Relaxed structures from a DFT study of an O vacancy holding one H in amorphous InGaZnO4 (cooled at 3 K/ps)

They can include metastable forms and reference structures, such as a clean host or a free molecule. Learned potentials proposed many of the starting structures, and made any amorphous part.

A periodic cell (Ga24HIn24O95Zn24, charge +1), relaxed in r2SCAN:
168
Lattice="12.8984 0 0 0 12.8984 0 0 0 12.8984" pbc="T T T"
Zn 5.814 8.422 0.005
Zn 3.336 6.57 0.212
O 9.699 11.94 0.158
O 1.469 2.909 0.279
Ga 7.869 12.187 0.328
O 11.374 1.367 0.377
O 4.696 2.248 0.417
O 7.683 4.28 0.369
Zn 8.007 6.328 0.43
O 12.674 7.093 0.364
O 11.57 4.036 0.622
O 5.845 12.217 0.594
Ga 10.935 7.664 0.796
O 7.847 1.034 1.047
O 9.744 6.365 1.091
Zn 5.838 4.769 1.204
O 4.837 9.506 1.236
Ga 0.93 12.212 1.339
O 7.641 10.593 1.4
O 3.941 5.062 1.533
O 6.418 6.811 1.46
Zn 10.621 0.005 1.618
In 12.755 2.419 1.574
O 12.113 11.583 1.609
In 3.125 3.1 1.667
O 2.653 7.644 1.674
In 5.809 1.101 1.848
In 8.397 2.845 1.841
O 1.016 5.166 1.874
O 2.381 11.338 2.003
Zn 3.063 9.506 2.091
Ga 5.918 10.651 2.115
Zn 10.826 5.026 2.152
O 10.731 8.888 2.176
In 0.687 7.26 2.35
Zn 9.018 9.791 2.339
O 0.881 0.821 2.441
O 6.473 3.14 2.65
O 3.976 1.507 2.897
Zn 3.467 6.369 2.98
O 9.495 3.965 3.128
O 11.725 6.506 3.119
O 5.305 12.084 3.131
Zn 3.358 12.534 3.099
O 10.224 1.213 3.159
O 0.558 9.157 3.227
O 12.211 3.493 3.297
In 11.78 10.406 3.284
In 6.716 7.548 3.377
O 2.107 3.28 3.559
Ga 0.826 4.583 3.671
O 9.778 11.171 3.697
O 8.73 8.328 3.758
O 6.205 9.545 3.757
O 7.171 0.921 3.9
Ga 10.492 7.578 3.953
O 1.776 6.24 4.106
O 3.269 9.556 4.128
Zn 8.928 0.059 4.176
O 4.761 6.923 4.245
Zn 0.739 0.317 4.276
Ga 11.07 2.435 4.282
Ga 6.368 2.569 4.502
O 7.138 5.846 4.527
O 4.893 3.74 4.822
Ga 6.074 12.495 4.806
In 3.374 2.23 4.851
O 12.802 11.47 4.889
O 2.58 0.142 4.976
In 8.791 4.753 4.962
Ga 4.848 9.632 5.016
In 1.433 9.762 4.996
Ga 5.433 5.46 5.103
O 11.047 9.026 5.109
O 12.406 1.45 5.336
In 8.977 9.916 5.31
O 10.142 6.339 5.378
O 7.616 11.592 5.438
O 5.291 1.211 5.636
O 10.405 3.448 5.702
O 0.255 4.812 5.704
O 4.881 11.372 5.746
O 7.524 3.235 5.808
Ga 1.321 6.38 5.872
O 9.579 0.581 6.068
O 0.65 8.086 6.176
In 11.464 12.519 6.209
Zn 0.549 2.833 6.39
Zn 11.337 5.087 6.363
Ga 3.317 12.07 6.405
O 2.458 2.917 6.61
O 5.115 8.811 6.647
Zn 9.14 2.317 6.7
O 8.014 8.646 6.654
Ga 11.909 8.794 6.765
O 2.218 10.619 6.782
Zn 9.089 7.134 6.941
O 5.274 5.511 6.965
O 10.136 10.93 7.014
O 2.539 6.135 7.202
In 8.274 12.197 7.323
O 8.555 5.373 7.393
Ga 5.302 1.227 7.538
In 3.584 4.239 7.701
O 3.799 0.194 7.847
In 6.843 4.186 7.753
In 4.254 7.285 7.763
O 10.768 7.819 7.788
Ga 6.621 9.077 7.761
O 6.924 0.684 8.146
O 12.628 2.659 8.146
O 5.182 2.96 8.124
O 12.138 12.611 8.14
O 12.661 9.813 8.156
O 8.609 2.891 8.42
O 11.389 5.152 8.391
Ga 1.61 9.917 8.387
O 7.122 10.68 8.486
H 1.285 4.797 8.934
O 5.932 7.816 8.942
O 2.686 8.392 9.004
In 11.02 11.04 9.043
Ga 12.608 1.124 9.175
Ga 12.743 4.129 9.195
Ga 11.352 6.883 9.236
In 9.288 4.718 9.337
O 9.147 12.498 9.307
O 3.857 5.596 9.412
Zn 2.958 12.856 9.566
In 1.93 6.503 9.728
In 8.112 1.412 9.835
O 2.293 10.969 9.753
O 7.184 4.935 9.868
O 1.325 0.898 9.979
Ga 8.043 11.091 10.016
O 0.023 7.26 10.054
O 9.874 6.523 10.238
O 9.429 9.938 10.306
O 11.36 1.375 10.502
In 5.947 6.561 10.603
O 3.323 2.72 10.828
In 3.385 9.295 10.935
O 11.934 11.252 10.949
O 4.334 0.118 10.995
O 6.531 2.181 11.008
O 9.033 3.247 11.005
O 12.42 4.136 10.968
Zn 9.121 8.109 11.057
Zn 3.72 4.524 11.18
O 5.227 10.071 11.266
Zn 1.016 11.189 11.274
O 7.299 12.081 11.354
Ga 4.771 1.844 11.522
Ga 7.133 3.87 11.507
Zn 1.752 1.744 11.641
O 2.153 5.702 11.717
O 4.362 7.534 11.742
Zn 12.875 8.33 11.728
Ga 5.435 11.775 11.748
Zn 11.924 0.102 11.879
In 10.893 2.927 11.854
O 5.5 4.882 11.912
O 7.408 7.586 11.855
O 1.536 9.403 11.891
O 10.829 8.636 12.121
Zn 10.48 10.516 12.113
O 1.002 12.751 12.47
In 0.437 5.006 12.754

A periodic cell (Ga24HIn24O95Zn24, charge +1), relaxed in HSE06:
168
Lattice="12.8984 0 0 0 12.8984 0 0 0 12.8984" pbc="T T T"
Zn 3.281 6.613 0.188
O 9.692 11.94 0.193
O 1.478 2.903 0.298
O 7.62 4.322 0.339
O 11.385 1.379 0.374
O 4.712 2.243 0.422
Zn 8.001 6.389 0.412
O 12.665 7.103 0.369
Ga 7.868 12.194 0.357
O 11.583 4.028 0.608
O 5.843 12.229 0.615
Ga 10.935 7.684 0.811
O 9.745 6.373 1.031
O 7.844 1.044 1.077
Zn 5.776 4.908 1.066
O 4.833 9.523 1.249
O 7.632 10.604 1.425
Ga 0.926 12.211 1.366
O 3.905 5.072 1.496
O 6.423 6.844 1.451
Zn 10.644 0.018 1.622
In 12.759 2.419 1.57
O 12.118 11.57 1.63
In 3.146 3.096 1.652
O 2.621 7.655 1.675
In 8.301 2.908 1.785
In 5.801 1.095 1.866
O 0.986 5.183 1.868
O 2.363 11.335 2.043
Zn 10.809 5.033 2.107
Zn 3.067 9.506 2.105
Ga 5.917 10.649 2.137
O 10.708 8.899 2.188
In 0.661 7.265 2.355
Zn 8.999 9.807 2.386
O 0.854 0.82 2.458
O 6.449 3.071 2.698
O 3.962 1.498 2.884
O 9.465 3.962 3.042
Zn 3.439 6.366 2.966
O 11.682 6.522 3.083
O 5.32 12.086 3.149
Zn 3.369 12.524 3.118
O 10.331 1.135 3.234
O 12.231 3.47 3.303
O 0.524 9.143 3.258
In 11.765 10.404 3.297
In 6.705 7.539 3.376
O 2.149 3.315 3.54
Ga 0.832 4.575 3.653
O 9.774 11.146 3.749
O 8.711 8.327 3.779
O 6.181 9.523 3.76
O 7.209 0.878 3.965
Ga 10.47 7.58 3.958
O 1.743 6.241 4.088
O 3.257 9.529 4.15
Zn 8.966 0.056 4.206
O 4.77 6.875 4.21
Zn 0.738 0.298 4.292
Ga 11.145 2.384 4.311
Ga 6.386 2.526 4.533
O 7.155 5.842 4.516
In 3.387 2.234 4.826
Ga 6.097 12.47 4.828
O 4.916 3.715 4.865
In 8.803 4.721 4.878
O 12.784 11.459 4.906
O 2.584 0.153 4.981
Ga 4.838 9.63 5.025
In 1.426 9.757 4.998
Ga 5.455 5.438 5.088
O 11.033 9.006 5.131
O 12.446 1.438 5.391
O 10.121 6.304 5.35
In 8.985 9.904 5.351
O 7.607 11.544 5.499
O 5.293 1.195 5.636
O 10.403 3.435 5.657
O 0.252 4.816 5.712
O 4.866 11.367 5.743
O 7.549 3.248 5.797
Ga 1.318 6.379 5.856
O 9.592 0.566 6.115
O 0.658 8.085 6.177
In 11.469 12.508 6.234
Zn 0.588 2.845 6.413
Zn 11.319 5.068 6.359
Ga 3.316 12.079 6.404
O 2.495 2.922 6.588
O 5.121 8.807 6.649
Zn 9.15 2.326 6.691
O 8.027 8.642 6.691
Ga 11.918 8.779 6.769
O 2.206 10.632 6.774
Zn 9.09 7.111 6.92
O 5.303 5.524 6.952
O 2.584 6.133 7.126
O 10.141 10.933 7.051
In 8.277 12.192 7.348
O 8.564 5.368 7.422
Ga 5.302 1.237 7.531
In 3.618 4.256 7.644
In 6.862 4.197 7.73
In 4.253 7.281 7.745
O 3.807 0.198 7.844
O 10.794 7.769 7.761
Ga 6.62 9.079 7.77
O 6.918 0.684 8.139
O 5.205 2.977 8.098
O 12.696 2.658 8.175
O 12.66 9.81 8.153
O 12.134 12.614 8.158
O 8.611 2.9 8.418
O 11.371 5.121 8.402
Ga 1.608 9.915 8.372
O 7.129 10.67 8.515
H 1.255 4.858 8.877
O 5.901 7.823 8.942
O 2.671 8.378 8.983
In 11.033 11.04 9.053
Ga 12.641 1.119 9.185
Ga 12.743 4.136 9.206
Ga 11.35 6.859 9.226
In 9.278 4.727 9.345
O 9.122 12.528 9.331
O 3.81 5.583 9.372
Zn 2.984 12.843 9.57
In 1.915 6.505 9.724
O 2.304 10.952 9.74
In 8.095 1.436 9.804
O 7.181 4.949 9.864
O 1.338 0.855 10.007
O 0.013 7.252 10.043
Ga 8.055 11.103 10.031
O 9.872 6.531 10.227
O 9.452 9.963 10.299
O 11.402 1.394 10.509
In 5.952 6.582 10.595
O 3.335 2.701 10.85
In 3.363 9.288 10.897
O 11.939 11.268 10.949
O 4.357 0.112 11.007
O 6.542 2.186 11.005
O 9.047 3.269 11.007
O 12.436 4.144 10.975
Zn 9.143 8.126 11.049
Zn 3.693 4.523 11.131
O 5.182 10.067 11.312
Zn 1.023 11.189 11.272
O 7.294 12.026 11.396
Ga 4.787 1.836 11.535
Ga 7.125 3.885 11.475
Zn 1.775 1.726 11.661
O 2.133 5.705 11.701
O 4.342 7.539 11.711
Zn 12.859 8.321 11.722
In 10.907 2.931 11.845
O 7.397 7.623 11.823
Ga 5.436 11.769 11.78
Zn 11.959 0.119 11.883
O 5.476 4.9 11.858
O 1.53 9.389 11.855
O 10.824 8.656 12.139
Zn 10.49 10.541 12.118
O 1.015 12.733 12.496
In 0.433 5.012 12.759
Zn 5.78 8.519 12.823

A periodic cell (Ga24HIn24O95Zn24, charge -1), relaxed in r2SCAN:
168
Lattice="12.8984 0 0 0 12.8984 0 0 0 12.8984" pbc="T T T"
Zn 5.805 8.264 0.147
O 9.671 11.949 0.14
Zn 3.271 6.542 0.202
O 11.367 1.378 0.348
O 1.447 2.901 0.283
Ga 7.841 12.172 0.312
O 7.694 4.256 0.364
Zn 8.007 6.283 0.422
O 12.636 7.13 0.382
O 4.801 2.284 0.465
O 11.544 4.046 0.616
O 5.83 12.202 0.58
Ga 10.897 7.666 0.828
O 7.858 1.01 1.052
Zn 5.813 4.697 1.147
O 9.713 6.367 1.167
O 4.826 9.513 1.211
Ga 0.901 12.206 1.329
O 7.637 10.593 1.423
O 3.934 5.053 1.526
O 6.428 6.779 1.498
Zn 10.607 0.017 1.579
In 12.742 2.422 1.563
In 3.134 3.083 1.604
O 12.085 11.572 1.601
O 2.645 7.633 1.687
In 8.425 2.83 1.84
In 5.834 1.071 1.875
O 0.976 5.185 1.854
O 2.358 11.322 1.965
Zn 3.042 9.496 2.061
Ga 5.912 10.62 2.121
Zn 10.83 5.017 2.174
O 10.719 8.882 2.223
O 0.832 0.801 2.443
In 0.672 7.263 2.354
Zn 9.006 9.778 2.36
O 6.509 3.112 2.65
O 3.95 1.45 2.842
Zn 3.465 6.344 2.977
O 10.2 1.228 3.129
O 11.72 6.505 3.138
O 5.301 12.051 3.132
Zn 3.35 12.472 3.09
O 9.498 3.95 3.165
O 0.545 9.16 3.239
O 12.201 3.491 3.286
In 11.772 10.414 3.294
In 6.715 7.506 3.423
O 2.097 3.272 3.459
Ga 0.827 4.578 3.65
O 9.769 11.17 3.708
O 8.716 8.317 3.778
O 6.176 9.505 3.757
O 7.159 0.887 3.887
Ga 10.486 7.572 3.972
O 1.77 6.232 4.094
O 3.252 9.56 4.113
Zn 8.923 0.052 4.157
Zn 0.736 0.325 4.288
Ga 11.041 2.455 4.271
O 4.749 6.893 4.256
Ga 6.38 2.555 4.497
O 7.111 5.812 4.564
O 4.896 3.709 4.746
In 3.373 2.205 4.754
Ga 6.064 12.463 4.81
O 2.581 0.07 4.937
O 12.791 11.472 4.894
In 8.784 4.756 5.01
Ga 4.821 9.585 5.027
In 1.423 9.746 5.012
Ga 5.391 5.423 5.14
O 11.042 9.03 5.118
O 12.377 1.453 5.321
In 8.982 9.912 5.327
O 10.145 6.341 5.398
O 7.609 11.574 5.434
O 5.292 1.174 5.62
O 10.405 3.448 5.721
O 0.232 4.815 5.672
O 7.52 3.206 5.808
O 4.879 11.333 5.753
Ga 1.33 6.35 5.875
O 9.561 0.584 6.041
O 0.637 8.06 6.184
In 11.459 12.537 6.207
Zn 0.54 2.841 6.401
O 2.434 2.838 6.429
Zn 11.341 5.081 6.427
Ga 3.313 12.046 6.399
O 7.989 8.638 6.632
Zn 9.128 2.311 6.698
O 5.08 8.762 6.655
Ga 11.901 8.785 6.775
O 2.224 10.591 6.785
O 5.241 5.44 6.985
Zn 9.077 7.133 6.961
O 10.123 10.963 7.016
O 2.598 6.079 7.13
In 8.269 12.201 7.314
O 8.515 5.365 7.361
Ga 5.295 1.203 7.523
Ga 6.597 9.071 7.746
O 3.795 0.162 7.847
In 3.435 4.089 7.816
In 6.801 4.182 7.771
In 4.255 7.214 7.828
O 10.719 7.87 7.801
O 6.921 0.67 8.143
O 5.18 2.92 8.111
O 12.646 9.912 8.068
O 12.094 12.735 8.14
O 12.681 2.843 8.185
O 8.6 2.89 8.411
O 11.309 5.201 8.424
Ga 1.592 9.885 8.392
O 7.123 10.679 8.453
O 5.981 7.818 8.939
H 2.278 3.622 9.04
O 2.607 8.36 9.012
In 11.033 11.099 9.034
Ga 12.618 1.275 9.149
Ga 0.066 4.406 9.17
In 9.299 4.726 9.31
Ga 11.305 6.945 9.277
O 9.136 12.496 9.313
O 3.949 5.808 9.502
In 1.699 6.397 9.544
Zn 2.943 12.841 9.576
O 2.24 10.968 9.748
In 8.125 1.421 9.826
O 7.182 4.934 9.857
O 1.31 0.91 9.972
Ga 8.02 11.08 9.998
O 12.799 7.583 10.05
O 9.813 6.543 10.251
O 9.411 9.94 10.298
O 11.341 1.387 10.473
In 5.872 6.549 10.594
O 12.458 4.135 10.947
O 11.92 11.254 10.948
O 4.317 0.147 11.015
O 6.554 2.168 11.013
O 3.345 2.739 11.014
O 9.034 3.253 10.992
In 3.329 9.212 10.951
Zn 3.652 4.587 11.078
Zn 9.066 8.117 11.082
O 5.13 10.113 11.112
Zn 1.015 11.197 11.28
O 7.266 12.04 11.349
Ga 7.137 3.878 11.484
Zn 1.74 1.77 11.621
Ga 4.81 1.849 11.574
O 2.111 5.753 11.707
Ga 5.388 11.75 11.732
Zn 11.934 0.128 11.836
In 10.919 2.962 11.804
O 4.38 7.551 11.841
Zn 12.863 8.396 11.778
O 5.49 4.845 11.908
O 7.374 7.537 11.882
O 1.541 9.459 12.002
Zn 10.443 10.527 12.087
O 10.723 8.653 12.189
O 0.982 12.764 12.469
In 0.419 5.023 12.725

A periodic cell (Ga24HIn24O95Zn24, charge -1), relaxed in HSE06:
168
Lattice="12.8984 0 0 0 12.8984 0 0 0 12.8984" pbc="T T T"
Zn 3.21 6.59 0.173
O 9.669 11.949 0.181
O 1.456 2.895 0.303
O 7.608 4.333 0.318
O 11.381 1.387 0.352
Zn 7.981 6.399 0.387
O 12.627 7.14 0.382
Ga 7.846 12.186 0.351
O 4.79 2.24 0.463
O 11.555 4.035 0.606
O 5.842 12.226 0.608
Ga 10.895 7.688 0.83
Zn 5.736 4.945 0.985
O 7.866 1.036 1.08
O 9.706 6.379 1.074
O 4.828 9.522 1.258
O 7.628 10.601 1.446
Ga 0.9 12.208 1.36
O 3.884 5.07 1.485
O 6.421 6.828 1.469
Zn 10.633 0.033 1.593
In 12.747 2.426 1.564
In 3.163 3.08 1.589
O 12.094 11.559 1.622
O 2.599 7.645 1.686
In 8.293 2.931 1.757
In 5.83 1.067 1.899
O 0.937 5.201 1.85
O 2.341 11.318 2.011
Zn 10.797 5.029 2.117
Zn 3.046 9.494 2.08
O 10.698 8.894 2.223
Ga 5.921 10.609 2.167
In 0.637 7.265 2.359
Zn 8.988 9.787 2.401
O 0.813 0.805 2.463
O 6.473 3.028 2.71
O 3.94 1.442 2.839
Zn 3.426 6.346 2.962
O 9.45 3.959 3.055
O 11.665 6.518 3.094
Zn 3.364 12.467 3.109
O 10.342 1.127 3.231
O 5.315 12.05 3.158
O 12.224 3.465 3.3
O 0.508 9.143 3.271
In 11.755 10.41 3.304
O 2.147 3.314 3.442
In 6.693 7.493 3.399
Ga 0.833 4.57 3.633
O 8.696 8.31 3.791
O 6.166 9.483 3.777
O 9.762 11.137 3.756
O 7.204 0.831 3.952
Ga 10.46 7.571 3.975
O 1.732 6.233 4.086
O 3.241 9.53 4.139
Zn 8.971 0.051 4.19
O 4.752 6.84 4.217
Zn 0.737 0.299 4.303
Ga 11.14 2.385 4.314
Ga 6.4 2.498 4.536
O 7.128 5.816 4.556
In 3.387 2.215 4.732
O 4.926 3.677 4.803
Ga 6.093 12.433 4.838
O 2.587 0.083 4.945
In 8.793 4.72 4.911
O 12.772 11.457 4.911
Ga 4.814 9.585 5.038
In 1.415 9.738 5.014
Ga 5.413 5.399 5.121
O 11.024 9.006 5.137
O 12.433 1.433 5.395
O 10.121 6.3 5.367
In 8.985 9.895 5.362
O 7.6 11.518 5.507
O 5.303 1.152 5.625
O 10.404 3.432 5.664
O 0.228 4.814 5.689
O 7.551 3.215 5.797
O 4.866 11.326 5.754
Ga 1.322 6.346 5.871
O 9.581 0.565 6.096
O 0.644 8.061 6.185
In 11.469 12.518 6.239
O 2.474 2.847 6.412
Zn 0.586 2.854 6.434
Zn 11.318 5.06 6.417
Ga 3.313 12.057 6.397
Zn 9.144 2.321 6.689
O 8.009 8.635 6.677
O 5.092 8.759 6.654
Ga 11.907 8.772 6.78
O 2.207 10.611 6.774
Zn 9.078 7.105 6.936
O 5.26 5.452 6.971
O 2.617 6.081 7.094
O 10.132 10.958 7.056
In 8.279 12.194 7.343
O 8.529 5.354 7.384
Ga 5.305 1.209 7.518
In 6.824 4.194 7.741
O 3.806 0.167 7.843
In 3.478 4.104 7.764
In 4.255 7.215 7.804
O 10.747 7.814 7.773
Ga 6.602 9.078 7.755
O 6.923 0.666 8.142
O 5.216 2.932 8.082
O 12.646 9.899 8.076
O 12.743 2.826 8.218
O 12.099 12.724 8.165
O 8.611 2.898 8.409
O 11.298 5.164 8.429
Ga 1.591 9.887 8.375
O 7.125 10.674 8.493
O 5.941 7.849 8.946
H 2.395 3.646 9.049
O 2.591 8.356 8.984
In 11.046 11.091 9.048
Ga 12.643 1.258 9.167
Ga 0.048 4.402 9.182
In 9.286 4.733 9.319
Ga 11.31 6.913 9.263
O 9.118 12.53 9.341
O 3.936 5.841 9.481
In 1.703 6.38 9.518
Zn 2.966 12.836 9.573
O 2.27 10.947 9.739
In 8.111 1.45 9.8
O 7.173 4.947 9.847
O 1.317 0.86 10.002
O 12.799 7.545 10.041
Ga 8.044 11.098 10.014
O 9.811 6.552 10.231
O 9.445 9.969 10.283
O 11.378 1.402 10.489
In 5.838 6.557 10.566
In 3.293 9.202 10.9
O 4.357 0.117 11.006
O 6.558 2.172 11.009
O 3.349 2.698 11.019
O 9.038 3.269 10.997
O 12.44 4.154 10.956
Zn 3.602 4.56 11.013
O 11.929 11.272 10.952
Zn 9.085 8.136 11.055
O 5.099 10.059 11.299
Zn 1.025 11.205 11.275
Ga 7.11 3.895 11.449
O 7.267 11.97 11.399
Ga 4.819 1.826 11.58
Zn 1.759 1.734 11.654
O 2.087 5.738 11.686
Zn 11.963 0.141 11.848
In 10.922 2.963 11.802
O 5.441 4.854 11.836
O 4.333 7.555 11.796
O 7.339 7.614 11.818
Zn 12.848 8.38 11.76
Ga 5.401 11.743 11.779
O 1.527 9.451 11.958
Zn 10.457 10.553 12.098
O 10.719 8.674 12.191
O 1 12.75 12.498
In 0.409 5.026 12.726
Zn 5.757 8.525 12.811

A periodic cell (Ga24HIn24O95Zn24, charge +1), relaxed in r2SCAN:
168
Lattice="12.8984 0 0 0 12.8984 0 0 0 12.8984" pbc="T T T"
Zn 3.426 6.572 0.24
O 9.651 11.919 0.197
O 11.365 1.357 0.337
O 1.474 2.889 0.253
Ga 7.825 12.16 0.342
O 4.66 2.228 0.391
O 7.697 4.245 0.374
O 12.658 7.102 0.361
Zn 7.97 6.33 0.511
O 11.56 4.022 0.605
O 5.82 12.211 0.585
Ga 10.919 7.65 0.817
O 7.825 1.012 1.051
O 9.741 6.337 1.08
Zn 5.873 4.7 1.34
O 4.855 9.454 1.275
Ga 0.931 12.2 1.335
O 7.6 10.556 1.413
In 12.744 2.397 1.535
O 3.949 5.033 1.547
Zn 10.612 0.006 1.591
O 6.435 6.632 1.612
O 12.108 11.58 1.599
In 3.107 3.087 1.66
O 2.671 7.634 1.675
In 5.792 1.089 1.827
In 8.425 2.81 1.834
O 1.013 5.138 1.843
O 2.366 11.319 2.027
Zn 10.819 5.01 2.146
Zn 3.058 9.493 2.09
O 10.717 8.864 2.204
Ga 5.911 10.584 2.193
In 0.69 7.259 2.306
Zn 9.006 9.767 2.32
O 0.883 0.819 2.428
O 6.49 3.113 2.648
O 3.975 1.494 2.893
Zn 3.492 6.359 2.976
O 10.209 1.222 3.137
O 9.484 3.96 3.136
O 11.731 6.493 3.113
O 5.297 12.051 3.14
Zn 3.358 12.521 3.099
O 0.535 9.144 3.227
O 12.199 3.471 3.26
In 11.76 10.406 3.274
In 6.704 7.498 3.449
O 2.106 3.271 3.573
Ga 0.807 4.559 3.622
O 8.712 8.3 3.749
O 9.752 11.161 3.676
O 6.185 9.496 3.826
O 7.161 0.888 3.9
Ga 10.488 7.565 3.945
O 1.743 6.245 4.019
O 3.254 9.523 4.141
Zn 8.925 0.045 4.159
Zn 0.744 0.34 4.267
Ga 11.061 2.44 4.271
O 4.723 6.884 4.31
Ga 6.382 2.534 4.505
O 7.112 5.852 4.682
O 4.91 3.699 4.817
Ga 6.068 12.454 4.813
In 3.384 2.216 4.855
O 12.796 11.484 4.869
O 2.582 0.127 4.979
In 8.784 4.74 4.972
In 1.412 9.793 4.98
O 11.013 9.036 5.09
Ga 4.809 9.562 5.075
Ga 5.39 5.423 5.174
O 12.415 1.474 5.332
In 8.941 9.89 5.28
O 10.134 6.333 5.374
O 7.614 11.569 5.446
O 5.295 1.166 5.648
O 10.403 3.436 5.707
O 0.196 4.838 5.652
Ga 1.145 6.461 5.696
O 7.531 3.2 5.812
O 4.879 11.323 5.766
O 9.584 0.555 6.05
O 0.586 8.129 6.18
In 11.481 12.529 6.205
Zn 0.552 2.874 6.377
Zn 11.294 5.08 6.422
Ga 3.315 12.04 6.404
O 2.474 2.901 6.623
O 7.964 8.63 6.628
Zn 9.141 2.286 6.693
O 5.047 8.743 6.72
Ga 11.826 8.87 6.773
O 2.212 10.592 6.783
O 2.506 6.077 6.936
Zn 9.06 7.128 6.928
O 5.207 5.423 7.036
O 10.176 10.914 7.015
In 8.309 12.152 7.323
O 8.565 5.357 7.395
Ga 5.345 1.141 7.542
H 1.896 5.817 7.664
O 3.809 0.158 7.848
In 6.869 4.164 7.764
O 10.711 7.856 7.78
Ga 6.597 9.042 7.775
In 3.619 4.038 7.865
In 4.239 7.199 7.892
O 12.644 9.877 8.124
O 12.132 12.714 8.133
O 6.964 0.622 8.157
O 12.773 2.816 8.189
O 5.272 2.86 8.177
O 8.625 2.876 8.413
O 11.363 5.202 8.425
Ga 1.589 9.848 8.37
O 7.134 10.641 8.492
O 5.953 7.785 8.993
O 2.593 8.271 9.004
Ga 12.654 1.242 9.144
In 11.049 11.112 9.057
Ga 0.049 4.374 9.155
In 9.323 4.708 9.339
O 3.723 5.564 9.342
Ga 11.287 6.955 9.258
O 9.168 12.484 9.319
Zn 2.948 12.8 9.552
O 2.293 10.9 9.738
In 8.134 1.409 9.833
In 1.677 6.381 9.827
O 7.212 4.922 9.881
O 1.341 0.875 9.974
Ga 8.054 11.077 10.016
O 12.793 7.492 10.098
O 9.808 6.55 10.247
O 9.449 9.948 10.322
O 11.397 1.396 10.472
O 3.348 2.777 10.748
In 6.04 6.562 10.674
O 12.472 4.176 10.937
In 3.32 9.221 10.911
O 4.323 0.141 10.964
O 6.547 2.164 11.015
O 9.048 3.225 10.995
O 11.951 11.262 10.965
Zn 9.125 8.136 11.109
Zn 3.722 4.581 11.188
O 5.145 10.084 11.293
Zn 1.043 11.195 11.279
O 7.278 12.039 11.354
Ga 4.769 1.872 11.485
Ga 7.151 3.853 11.521
Zn 1.782 1.778 11.596
O 4.388 7.533 11.722
Ga 5.407 11.802 11.737
Zn 11.993 0.136 11.84
In 10.934 2.953 11.8
O 2.176 5.733 11.79
Zn 12.826 8.437 11.79
O 5.51 4.879 11.899
O 7.4 7.66 11.943
O 1.542 9.435 11.97
Zn 10.471 10.555 12.114
O 10.787 8.674 12.189
O 1.033 12.751 12.473
In 0.426 5.005 12.747
Zn 5.799 8.669 12.721
